Relaxed surfaces of TmB18C3 (Imm2)

Miller indices refer to the conventional cell with roughly a = 4.4 Å, b = 17.8 Å, c = 8.7 Å. A slab's termination, or an adsorbate's site, needn't be the most stable one. Unless it was free, the lattice is the bulk crystal's, which may come from another functional.

A (031) slab (108 B, 18 C and 6 Tm atoms), relaxed in r2SCAN with the first 49 atoms held:
132
Lattice="4.3764 0 0 2.1882 15.7847 0 0 0 29.9497" pbc="T T F"
Tm 2.188 2.172 12.525
Tm 4.376 7.416 12.55
B 4.376 0.037 12.811
B 2.188 5.338 12.842
B 4.376 10.674 12.788
C 4.376 3.135 13.202
C 2.188 8.406 13.188
C 4.376 13.679 13.205
B 3.468 9.375 13.773
B 5.285 9.375 13.773
B 3.023 11.103 13.821
B 5.73 11.103 13.821
B 4.376 12.205 13.84
B 3.08 14.491 13.752
B 5.673 14.491 13.752
B 1.321 0.435 13.896
B 3.055 0.435 13.896
B 4.376 1.605 13.919
B 1.279 4.042 13.879
B 3.097 4.042 13.879
B 0.866 5.711 13.968
B 3.511 5.711 13.968
B 2.188 6.877 13.955
B 3.054 10.085 15.285
B 5.699 10.085 15.285
B 2.188 14.12 15.339
B 3.51 15.275 15.3
B 5.243 15.275 15.3
B 4.376 8.902 15.364
B 3.484 11.825 15.43
B 5.269 11.825 15.43
B 0.898 1.267 15.475
B 3.479 1.267 15.475
B 2.188 3.618 15.453
B 0.835 4.737 15.462
B 3.541 4.737 15.462
B 1.296 6.499 15.525
B 3.081 6.499 15.525
C 2.188 2.106 16.04
C 4.376 7.398 16.053
C 2.188 12.652 16.064
B 4.376 10.512 16.371
B 2.188 15.737 16.375
B 2.188 5.169 16.475
Tm 2.188 9.414 17.399
Tm 4.376 14.658 17.425
B 2.188 2.131 17.662
B 4.376 7.279 17.686
B 2.188 12.58 17.717
Tm 4.377 10.679 7.457
B 2.188 8.713 7.909
B 4.376 3.344 8.251
B 4.377 13.865 8.314
C 2.188 11.651 8.376
C 2.188 1.148 8.615
C 4.376 6.467 8.605
B 1.308 7.31 8.84
B 3.068 7.31 8.84
B 0.901 1.986 8.886
B 3.475 1.986 8.886
B 1.368 3.848 8.971
B 3.008 3.848 8.971
B 4.376 4.97 9.024
B 3.502 9.055 9.007
B 5.251 9.055 9.007
B 3.432 12.547 8.974
B 5.321 12.547 8.974
B 3.006 14.335 9.044
B 5.747 14.335 9.044
B 2.188 10.209 9.075
B 4.376 15.446 9.079
B 1.325 2.813 10.409
B 3.051 2.813 10.41
B 3.516 8.07 10.414
B 5.237 8.07 10.414
B 4.376 1.621 10.493
B 2.188 6.913 10.47
B 0.904 4.58 10.585
B 3.473 4.58 10.585
B 3.082 9.829 10.63
B 5.67 9.829 10.63
B 4.376 12.155 10.576
B 3.023 13.271 10.582
B 5.73 13.271 10.582
B 3.473 15.042 10.643
B 5.279 15.042 10.642
C 4.376 0.15 11.193
C 2.188 5.424 11.186
C 4.376 10.657 11.183
B 4.376 3.262 11.484
B 2.188 8.508 11.498
B 4.376 13.72 11.565
C 2.188 15.657 18.047
C 2.188 5.142 18.067
C 4.376 10.367 18.07
B 1.268 0.853 18.646
B 3.109 0.853 18.646
B 0.889 5.96 18.593
B 3.487 5.961 18.593
B 0.834 2.57 18.66
B 3.543 2.57 18.66
B 2.188 3.672 18.67
B 3.107 11.283 18.709
B 5.646 11.283 18.709
B 1.326 7.654 18.764
B 3.05 7.654 18.764
B 4.376 8.819 18.778
B 3.515 12.937 18.803
B 5.238 12.937 18.802
B 2.188 14.133 18.787
B 2.188 0.38 20.209
B 0.82 1.503 20.226
B 3.557 1.503 20.226
B 4.377 5.596 20.159
B 1.313 6.744 20.215
B 3.064 6.744 20.215
B 1.25 3.288 20.283
B 3.127 3.288 20.283
B 2.188 10.842 20.268
B 3.554 11.977 20.314
B 5.198 11.977 20.314
B 3.492 8.478 20.37
B 5.262 8.478 20.37
B 3.103 13.83 20.357
B 5.65 13.83 20.357
C 2.188 9.338 20.61
C 4.376 14.677 20.615
C 4.377 4.167 20.87
B 2.188 1.985 20.951
B 2.188 12.486 21.052
B 4.377 7.095 21.322
Tm 2.189 5.185 21.808

A (010) slab (72 B, 12 C and 4 Tm atoms), relaxed in r2SCAN:
88
Lattice="4.3764 0 0 0 8.7297 0 0 0 33.0307" pbc="T T F"
B 0 0.846 7.893
B 0 7.932 7.922
B 1.366 0.03 8.279
B 3.01 0.03 8.279
Tm 0 4.081 8.999
B 0.938 1.575 9.212
B 3.438 1.575 9.212
C 2.188 2.632 9.244
B 0.925 7.176 9.205
B 3.451 7.176 9.205
C 2.188 6.209 9.317
B 1.356 0.036 10.156
B 3.02 0.036 10.156
B 2.188 3.415 10.63
B 2.188 5.37 10.634
B 0 0.947 10.741
B 0 7.812 10.731
B 0.869 4.39 11.246
B 3.508 4.39 11.246
C 0 1.845 12.1
B 1.299 2.837 12.121
B 3.078 2.837 12.121
B 1.291 5.921 12.114
B 3.085 5.921 12.114
C 0 6.932 12.11
B 0.863 4.345 12.95
B 3.514 4.345 12.95
B 0 7.863 13.436
B 0 0.983 13.459
B 2.188 3.416 13.639
B 2.188 5.326 13.592
B 1.354 0.062 14.058
B 3.023 0.062 14.058
B 0.893 1.56 14.989
B 3.483 1.56 14.989
C 2.188 6.201 15.041
B 0.91 7.332 14.982
B 3.467 7.332 14.982
C 2.188 2.599 15.057
Tm 0 5.025 15.057
B 1.323 0.036 15.841
B 3.054 0.036 15.841
B 0 0.997 16.501
B 2.188 3.462 16.468
B 2.188 5.362 16.53
B 0 7.827 16.563
B 0.866 4.401 17.19
B 3.511 4.401 17.19
Tm 2.188 0.66 17.974
C 0 1.836 17.99
B 1.279 2.967 18.049
B 3.098 2.967 18.049
B 1.295 5.925 18.042
B 3.081 5.925 18.042
C 0 6.964 17.974
B 0.835 4.427 18.973
B 3.542 4.427 18.973
B 0 0.961 19.439
B 0 7.781 19.391
B 2.188 3.498 19.594
B 2.188 5.348 19.572
B 1.326 8.71 20.081
B 3.051 8.71 20.081
B 0.897 1.556 20.916
B 3.479 1.556 20.916
C 2.188 2.567 20.921
C 2.188 6.21 20.931
B 0.889 7.202 20.91
B 3.487 7.202 20.91
B 1.32 0.025 21.785
B 3.057 0.025 21.785
B 2.188 3.447 22.299
B 2.188 5.312 22.29
B 0 1.005 22.397
B 0 7.78 22.4
B 0.832 4.401 22.875
B 3.544 4.401 22.875
C 0 1.844 23.714
B 1.263 2.811 23.826
B 3.114 2.811 23.826
B 1.25 5.94 23.819
B 3.126 5.94 23.819
C 0 6.997 23.786
Tm 2.188 8.446 24.031
B 0.822 4.395 24.752
B 3.555 4.395 24.752
B 2.188 3.567 25.109
B 2.188 5.211 25.138

A (031) slab (108 B, 18 C and 6 Tm atoms), relaxed in r2SCAN with the first 44 atoms held:
132
Lattice="4.3764 0 0 2.1882 15.7847 0 0 0 29.0001" pbc="T T F"
Tm 2.188 2.172 12.525
Tm 4.376 7.416 12.55
B 4.376 0.037 12.811
B 2.188 5.338 12.842
B 4.376 10.674 12.788
C 4.376 3.135 13.202
C 2.188 8.406 13.188
C 4.376 13.679 13.205
B 3.468 9.375 13.773
B 5.285 9.375 13.773
B 3.023 11.103 13.821
B 5.73 11.103 13.821
B 4.376 12.205 13.84
B 3.08 14.491 13.752
B 5.673 14.491 13.752
B 1.321 0.435 13.896
B 3.055 0.435 13.896
B 4.376 1.605 13.919
B 1.279 4.042 13.879
B 3.097 4.042 13.879
B 0.866 5.711 13.968
B 3.511 5.711 13.968
B 2.188 6.877 13.955
B 3.054 10.085 15.285
B 5.699 10.085 15.285
B 2.188 14.12 15.339
B 3.51 15.275 15.3
B 5.243 15.275 15.3
B 4.376 8.902 15.364
B 3.484 11.825 15.43
B 5.269 11.825 15.43
B 0.898 1.267 15.475
B 3.479 1.267 15.475
B 2.188 3.618 15.453
B 0.835 4.737 15.462
B 3.541 4.737 15.462
B 1.296 6.499 15.525
B 3.081 6.499 15.525
C 2.188 2.106 16.04
C 4.376 7.398 16.053
C 2.188 12.652 16.064
B 4.376 10.512 16.371
B 2.188 15.737 16.375
B 2.188 5.169 16.475
Tm 4.374 0.026 7.462
Tm 4.376 10.869 7.46
B 2.188 8.702 7.948
B 4.376 13.885 7.999
B 4.376 3.376 8.134
C 2.188 1.099 8.335
C 2.188 11.665 8.409
C 4.376 6.462 8.611
B 0.932 2.027 8.845
B 3.444 2.027 8.845
B 1.305 7.312 8.836
B 3.071 7.312 8.836
B 1.36 3.83 8.945
B 3.016 3.83 8.945
B 4.376 4.949 9.006
B 3.512 9.073 8.984
B 5.241 9.073 8.984
B 3.456 12.583 8.992
B 5.297 12.583 8.992
B 2.188 10.219 9.074
B 3.062 14.286 9.093
B 5.691 14.286 9.094
B 4.376 15.436 9.091
B 1.322 2.791 10.395
B 3.055 2.791 10.395
B 3.517 8.076 10.405
B 5.236 8.076 10.405
B 4.376 1.618 10.493
B 2.188 6.909 10.46
B 0.907 4.557 10.565
B 3.469 4.557 10.565
B 3.084 9.836 10.623
B 5.669 9.836 10.623
B 4.376 12.18 10.582
B 3.022 13.294 10.597
B 5.731 13.294 10.597
B 3.489 15.041 10.672
B 5.264 15.041 10.672
C 4.376 0.152 11.193
C 2.188 5.413 11.175
C 4.376 10.664 11.18
B 4.376 3.254 11.477
B 2.188 8.509 11.489
B 4.376 13.718 11.601
Tm 2.188 9.393 17.407
Tm 4.376 14.752 17.472
B 2.188 2.151 17.677
B 4.376 7.264 17.711
B 2.188 12.573 17.701
C 2.188 5.148 18.074
C 4.376 10.376 18.061
C 2.188 15.678 18.05
B 0.905 5.962 18.629
B 3.471 5.962 18.629
B 1.265 0.876 18.66
B 3.111 0.876 18.66
B 0.829 2.572 18.662
B 3.547 2.572 18.662
B 2.188 3.683 18.673
B 3.105 11.299 18.693
B 5.647 11.299 18.693
B 1.325 7.665 18.776
B 3.052 7.665 18.776
B 4.376 8.842 18.769
B 3.516 12.954 18.772
B 5.237 12.954 18.772
B 2.188 14.144 18.77
B 2.188 0.404 20.216
B 0.82 1.536 20.228
B 3.556 1.536 20.228
B 4.376 5.624 20.199
B 1.293 3.321 20.26
B 3.084 3.321 20.26
B 1.37 6.709 20.255
B 3.007 6.709 20.255
B 3.465 8.539 20.34
B 5.288 8.54 20.34
B 2.188 10.87 20.263
B 3.555 12.002 20.295
B 5.198 12.002 20.295
B 3.102 13.851 20.333
B 5.651 13.851 20.333
C 4.376 4.138 20.568
C 2.188 9.387 20.641
C 4.376 14.699 20.594
B 2.188 2.03 20.949
B 4.376 7.205 20.982
B 2.188 12.52 21.021

A (051) slab (144 B, 24 C and 8 Tm atoms), relaxed in r2SCAN with the first 98 atoms held:
176
Lattice="4.3764 0 0 2.1882 23.537 0 0 0 30.7572" pbc="T T F"
B 3.054 20.894 11.943
B 5.699 20.894 11.943
B 2.188 15.103 11.987
B 0.893 3.641 12.107
B 3.484 3.641 12.107
B 2.188 7.664 12.222
B 3.468 19.243 12.202
B 5.285 19.243 12.202
B 1.322 1.909 12.326
B 3.054 1.909 12.326
B 4.376 0.768 12.648
C 2.188 4.582 12.556
B 2.188 16.867 12.746
C 4.376 13.089 12.816
B 4.376 10.063 13.03
B 3.51 15.718 12.966
B 5.243 15.718 12.966
B 3.08 13.996 13.183
B 5.673 13.996 13.183
B 4.376 2.552 13.3
B 3.484 21.988 13.304
B 5.269 21.988 13.304
Tm 4.376 6.826 13.472
B 3.023 20.25 13.607
B 5.73 20.25 13.607
C 2.188 22.976 13.634
B 4.376 11.778 13.742
B 4.376 19.154 13.83
C 2.188 7.927 13.891
B 1.353 10.696 13.952
B 3.023 10.696 13.952
B 2.188 4.854 14.188
B 0.909 8.996 14.263
B 3.468 8.996 14.263
B 3.086 16.858 14.339
B 5.667 16.858 14.339
Tm 2.188 1.691 14.533
B 3.51 15.084 14.534
B 5.243 15.084 14.534
B 4.376 20.883 14.509
C 4.376 17.796 14.718
B 2.188 13.962 14.812
C 4.376 2.773 14.996
B 2.188 6.589 14.958
B 0.866 5.451 15.212
B 3.511 5.451 15.212
B 2.188 23.198 15.256
B 3.484 11.736 15.376
B 5.269 11.736 15.376
B 1.279 3.801 15.471
B 3.097 3.801 15.471
B 2.188 15.759 15.491
B 1.322 10.004 15.595
B 3.054 10.004 15.595
C 2.188 12.676 15.825
B 4.376 8.863 15.918
B 4.376 1.425 16.015
C 4.376 21.183 16.085
B 1.321 0.275 16.235
B 3.055 0.275 16.235
B 4.376 18.157 16.299
B 3.08 22.09 16.452
B 5.673 22.09 16.452
B 1.296 6.545 16.573
B 3.081 6.545 16.573
B 4.376 10.646 16.569
Tm 4.376 14.921 16.742
B 0.835 4.808 16.876
B 3.541 4.808 16.876
C 4.376 7.533 16.903
B 4.376 19.872 17.011
B 2.188 3.712 17.099
C 2.188 16.021 17.16
B 3.023 18.79 17.221
B 5.73 18.79 17.221
B 2.188 12.948 17.457
B 3.468 17.09 17.532
B 5.285 17.09 17.532
B 0.898 1.416 17.608
B 3.479 1.416 17.608
B 2.188 5.441 17.778
Tm 2.188 9.785 17.803
B 3.51 23.179 17.804
B 5.243 23.179 17.804
C 2.188 2.354 17.987
B 2.188 22.057 18.081
B 2.188 14.684 18.227
C 4.376 10.867 18.265
B 4.376 7.755 18.525
B 3.511 13.545 18.482
B 5.242 13.545 18.482
B 3.484 19.83 18.646
B 5.269 19.83 18.646
B 1.279 11.895 18.74
B 3.097 11.895 18.74
B 4.376 0.316 18.76
B 3.054 18.098 18.865
B 5.699 18.098 18.865
Tm 4.375 8.941 7.79
B 4.377 12.215 7.898
C 2.188 10.081 8.526
B 1.363 12.823 8.584
B 3.014 12.823 8.584
B 4.377 13.718 8.554
B 2.188 7.14 8.657
B 3.436 11.073 8.895
B 5.317 11.073 8.895
B 2.188 8.824 9.5
B 0.873 7.692 9.667
B 3.503 7.692 9.667
C 4.376 5.085 9.816
B 1.309 5.954 9.865
B 3.067 5.953 9.865
B 4.376 1.969 9.997
B 3.456 13.942 10.022
B 5.297 13.942 10.022
Tm 2.188 22.083 10.052
B 1.355 12.128 10.327
B 3.021 12.128 10.327
B 4.376 3.686 10.503
B 4.376 11.071 10.534
C 2.188 14.761 10.482
B 1.359 2.59 10.685
B 3.018 2.589 10.685
C 4.376 23.32 10.672
B 0.935 0.806 10.979
B 3.441 0.806 10.979
B 4.376 20.299 10.953
B 1.294 8.784 11.092
B 3.082 8.783 11.092
Tm 4.376 17.165 11.071
B 0.86 7.016 11.245
B 3.517 7.016 11.245
B 4.376 12.784 11.214
B 2.188 5.893 11.545
C 4.376 9.715 11.46
B 4.376 22.038 11.699
C 2.188 18.187 11.819
C 2.188 20.81 19.054
B 4.376 16.981 19.156
B 4.377 9.479 19.26
C 2.188 5.677 19.355
B 1.327 8.323 19.496
B 3.049 8.324 19.496
B 2.188 2.633 19.575
B 4.376 18.683 19.573
B 0.908 6.613 19.706
B 3.468 6.613 19.707
B 3.101 14.732 19.816
B 5.652 14.732 19.816
Tm 4.373 22.093 19.798
C 4.376 15.617 19.897
B 3.555 12.901 20.16
B 5.198 12.901 20.16
C 4.377 0.598 20.291
B 2.188 4.312 20.26
B 2.188 11.765 20.354
B 0.826 3.229 20.479
B 3.551 3.229 20.479
B 1.277 1.392 20.775
B 3.099 1.392 20.775
B 2.188 13.558 20.766
B 0.911 9.48 20.867
B 3.466 9.48 20.867
C 2.188 10.377 21.001
B 1.369 7.661 21.141
B 3.008 7.661 21.141
B 4.376 6.562 21.27
B 4.376 8.289 21.753
B 1.297 4.305 21.895
B 3.079 4.305 21.895
C 4.376 5.159 21.94
B 0.827 2.531 22.194
B 3.549 2.531 22.194
B 2.188 1.63 22.257
B 2.188 3.154 22.857

A (051) slab (144 B, 24 C and 8 Tm atoms), relaxed in r2SCAN with the first 98 atoms held:
176
Lattice="4.3764 0 0 2.1882 23.537 0 0 0 30.7572" pbc="T T F"
B 3.054 20.894 11.943
B 5.699 20.894 11.943
B 2.188 15.103 11.987
B 0.893 3.641 12.107
B 3.484 3.641 12.107
B 2.188 7.664 12.222
B 3.468 19.243 12.202
B 5.285 19.243 12.202
B 1.322 1.909 12.326
B 3.054 1.909 12.326
B 4.376 0.768 12.648
C 2.188 4.582 12.556
B 2.188 16.867 12.746
C 4.376 13.089 12.816
B 4.376 10.063 13.03
B 3.51 15.718 12.966
B 5.243 15.718 12.966
B 3.08 13.996 13.183
B 5.673 13.996 13.183
B 4.376 2.552 13.3
B 3.484 21.988 13.304
B 5.269 21.988 13.304
Tm 4.376 6.826 13.472
B 3.023 20.25 13.607
B 5.73 20.25 13.607
C 2.188 22.976 13.634
B 4.376 11.778 13.742
B 4.376 19.154 13.83
C 2.188 7.927 13.891
B 1.353 10.696 13.952
B 3.023 10.696 13.952
B 2.188 4.854 14.188
B 0.909 8.996 14.263
B 3.468 8.996 14.263
B 3.086 16.858 14.339
B 5.667 16.858 14.339
Tm 2.188 1.691 14.533
B 3.51 15.084 14.534
B 5.243 15.084 14.534
B 4.376 20.883 14.509
C 4.376 17.796 14.718
B 2.188 13.962 14.812
C 4.376 2.773 14.996
B 2.188 6.589 14.958
B 0.866 5.451 15.212
B 3.511 5.451 15.212
B 2.188 23.198 15.256
B 3.484 11.736 15.376
B 5.269 11.736 15.376
B 1.279 3.801 15.471
B 3.097 3.801 15.471
B 2.188 15.759 15.491
B 1.322 10.004 15.595
B 3.054 10.004 15.595
C 2.188 12.676 15.825
B 4.376 8.863 15.918
B 4.376 1.425 16.015
C 4.376 21.183 16.085
B 1.321 0.275 16.235
B 3.055 0.275 16.235
B 4.376 18.157 16.299
B 3.08 22.09 16.452
B 5.673 22.09 16.452
B 1.296 6.545 16.573
B 3.081 6.545 16.573
B 4.376 10.646 16.569
Tm 4.376 14.921 16.742
B 0.835 4.808 16.876
B 3.541 4.808 16.876
C 4.376 7.533 16.903
B 4.376 19.872 17.011
B 2.188 3.712 17.099
C 2.188 16.021 17.16
B 3.023 18.79 17.221
B 5.73 18.79 17.221
B 2.188 12.948 17.457
B 3.468 17.09 17.532
B 5.285 17.09 17.532
B 0.898 1.416 17.608
B 3.479 1.416 17.608
B 2.188 5.441 17.778
Tm 2.188 9.785 17.803
B 3.51 23.179 17.804
B 5.243 23.179 17.804
C 2.188 2.354 17.987
B 2.188 22.057 18.081
B 2.188 14.684 18.227
C 4.376 10.867 18.265
B 4.376 7.755 18.525
B 3.511 13.545 18.482
B 5.242 13.545 18.482
B 3.484 19.83 18.646
B 5.269 19.83 18.646
B 1.279 11.895 18.74
B 3.097 11.895 18.74
B 4.376 0.316 18.76
B 3.054 18.098 18.865
B 5.699 18.098 18.865
Tm 4.377 8.936 7.791
B 4.377 12.208 7.888
C 2.188 10.078 8.529
B 4.376 13.708 8.544
B 1.363 12.812 8.584
B 3.013 12.812 8.584
B 2.188 7.131 8.661
B 3.439 11.068 8.891
B 5.314 11.068 8.891
B 2.188 8.821 9.501
B 0.873 7.688 9.668
B 3.504 7.688 9.668
C 4.376 5.081 9.804
B 1.309 5.95 9.863
B 3.067 5.95 9.863
B 4.376 1.965 10.003
B 3.462 13.925 10.018
B 5.291 13.925 10.018
Tm 2.188 22.089 10.053
B 1.357 12.116 10.325
B 3.019 12.116 10.325
B 4.376 3.688 10.498
B 4.376 11.067 10.535
C 2.188 14.724 10.492
B 1.362 2.591 10.683
B 3.015 2.591 10.683
C 4.376 23.317 10.672
B 0.936 0.805 10.98
B 3.441 0.805 10.98
B 4.376 20.299 10.959
B 1.294 8.78 11.093
B 3.082 8.78 11.093
Tm 4.376 17.181 11.084
B 0.86 7.014 11.247
B 3.516 7.014 11.247
B 4.376 12.773 11.219
B 2.188 5.892 11.546
C 4.376 9.712 11.461
B 4.376 22.038 11.701
C 2.188 18.184 11.812
C 2.197 20.797 19.045
B 4.377 16.982 19.153
B 4.379 9.481 19.262
C 2.198 5.68 19.355
B 1.332 8.326 19.496
B 3.053 8.325 19.499
B 2.223 2.638 19.57
B 4.377 18.689 19.565
B 0.917 6.614 19.706
B 3.476 6.616 19.705
B 3.1 14.731 19.818
B 5.654 14.731 19.818
C 4.377 15.616 19.894
Tm 3.89 22.233 19.937
B 3.555 12.9 20.159
B 5.199 12.899 20.159
C 0.061 0.556 20.315
B 2.218 4.313 20.25
B 2.19 11.766 20.354
B 0.863 3.224 20.469
B 3.586 3.229 20.463
B 1.325 1.426 20.761
B 3.156 1.395 20.775
B 2.189 13.558 20.764
B 0.917 9.483 20.871
B 3.471 9.483 20.873
C 2.194 10.379 21.007
B 1.377 7.664 21.14
B 3.015 7.66 21.143
B 4.389 6.565 21.273
B 4.383 8.289 21.755
B 1.332 4.293 21.884
B 3.115 4.293 21.879
C 4.407 5.155 21.927
B 0.869 2.53 22.183
B 3.592 2.53 22.179
B 2.232 1.623 22.257
B 2.23 3.152 22.853

A (021) slab (144 B, 24 C and 8 Tm atoms), relaxed in r2SCAN with the first 91 atoms held:
176
Lattice="4.3764 0 0 0 24.8112 0 0 0 30.2392" pbc="T T F"
Tm 2.188 8.685 11.924
B 0 18.862 11.979
B 2.188 2.787 12.084
B 2.188 15.086 12.162
B 1.353 19.957 12.207
B 3.023 19.957 12.207
C 0 17.263 12.257
B 0.892 5.045 12.446
B 3.485 5.045 12.446
B 0.893 21.672 12.615
B 3.484 21.672 12.615
C 0 9.496 12.777
B 1.321 6.713 12.928
B 3.055 6.713 12.928
B 2.188 11.727 12.858
B 2.188 24.06 12.929
Tm 0 13.822 12.98
B 0.866 0.424 13.085
B 3.511 0.424 13.085
B 0 7.855 13.18
B 0 20.181 13.285
C 2.188 22.45 13.309
B 1.296 2.102 13.568
B 3.081 2.102 13.568
B 1.279 10.253 13.62
B 3.097 10.253 13.62
C 2.188 14.667 13.799
B 0 4.37 13.93
B 0 16.97 13.853
B 0.866 11.871 14.034
B 3.511 11.871 14.034
B 1.321 5.511 14.118
B 3.055 5.511 14.118
B 2.188 0.63 14.233
B 2.188 13.017 14.251
C 0 2.788 14.352
B 0.898 7.217 14.64
B 3.479 7.217 14.64
B 0.909 15.502 14.564
B 3.468 15.502 14.564
B 1.353 17.187 14.95
B 3.023 17.187 14.95
C 0 19.834 14.852
B 2.188 22.012 14.887
Tm 0 24.162 15.025
B 2.188 9.527 15.08
B 0 18.264 15.185
B 0 5.752 15.263
B 0.835 10.623 15.308
B 3.541 10.623 15.308
C 2.188 7.929 15.358
B 1.297 20.522 15.548
B 3.08 20.522 15.548
B 1.296 12.338 15.717
B 3.081 12.338 15.717
C 2.188 0.162 15.879
B 0 2.393 15.959
B 0 14.726 16.031
B 0.867 22.19 16.029
B 3.51 22.19 16.029
Tm 2.188 4.488 16.081
B 1.322 15.901 16.186
B 3.054 15.901 16.186
B 2.188 23.332 16.282
B 2.188 10.847 16.387
C 0 13.115 16.41
B 0.909 0.919 16.721
B 3.468 0.919 16.721
B 0.893 17.579 16.669
B 3.484 17.579 16.669
C 0 5.333 16.901
B 2.188 7.635 16.954
B 2.188 19.847 17.031
B 1.322 2.537 17.136
B 3.054 2.537 17.136
B 0.867 20.988 17.219
B 3.51 20.988 17.219
B 0 16.107 17.334
B 0 3.683 17.352
C 2.188 18.265 17.453
B 1.279 6.168 17.665
B 3.097 6.168 17.665
B 1.291 22.695 17.741
B 3.086 22.695 17.741
C 2.188 10.5 17.954
B 0 12.678 17.988
B 0.835 7.853 18.051
B 3.541 7.853 18.051
Tm 2.188 14.828 18.127
B 0 0.193 18.181
B 2.188 8.93 18.286
B 0 10.549 7.914
B 1.292 9.464 8.211
B 3.084 9.464 8.211
B 1.355 11.161 8.743
B 3.022 11.161 8.743
B 2.188 15.996 8.736
Tm 0 18.213 8.661
C 0 13.708 8.941
B 0 12.203 9.044
B 1.312 14.49 9.327
B 3.064 14.49 9.327
C 2.188 18.81 9.739
Tm 2.188 23.079 9.662
B 0 8.596 9.812
B 0.865 16.168 9.82
B 3.512 16.168 9.82
B 0 21.059 9.784
B 1.327 9.789 9.933
B 3.05 9.789 9.933
B 2.188 17.266 10.124
C 0 7.321 10.488
B 0.902 11.49 10.484
B 3.475 11.49 10.484
B 0.919 19.588 10.493
B 3.457 19.588 10.493
C 0 23.943 10.723
B 2.188 13.774 10.839
B 1.315 21.236 10.926
B 3.061 21.236 10.926
B 2.188 1.392 10.967
B 0.859 14.911 11.013
B 3.517 14.911 11.013
B 0 10.01 11.095
B 0 22.367 11.162
C 2.188 12.171 11.253
B 1.253 24.759 11.413
B 3.124 24.759 11.413
B 1.297 16.581 11.568
B 3.08 16.581 11.568
B 0.827 1.7 11.845
B 3.549 1.7 11.845
B 0 6.546 11.752
C 2.188 4.312 12.009
B 1.366 1.293 18.408
B 3.011 1.293 18.408
B 2.188 21.188 18.355
C 0 23.444 18.405
B 0.905 11.204 18.657
B 3.471 11.204 18.657
B 0.91 3.101 18.833
B 3.466 3.101 18.833
C 0 15.684 18.958
B 2.188 17.967 19.018
B 2.188 5.414 19.124
B 1.324 12.86 19.124
B 3.052 12.86 19.124
B 0 1.661 19.226
C 2.188 3.883 19.25
B 0.819 6.521 19.347
B 3.557 6.521 19.347
B 0 14.037 19.347
B 1.27 16.516 19.739
B 3.106 16.516 19.739
Tm 0 21.516 19.704
B 1.288 8.275 19.753
B 3.088 8.275 19.753
C 2.188 20.79 19.884
B 0 10.568 20.138
B 0.841 18.218 20.076
B 3.536 18.218 20.076
B 2.188 6.864 20.154
C 0 9.028 20.22
B 1.369 11.639 20.397
B 3.008 11.639 20.397
B 2.188 19.353 20.357
B 0.905 13.432 20.815
B 3.471 13.432 20.815
B 0 11.996 21.204
C 2.188 14.242 21.236
B 2.188 15.783 21.191
B 0.83 16.857 21.433
B 3.547 16.857 21.433
B 0.928 18.593 21.799
B 3.448 18.593 21.799
B 2.188 17.472 22.213
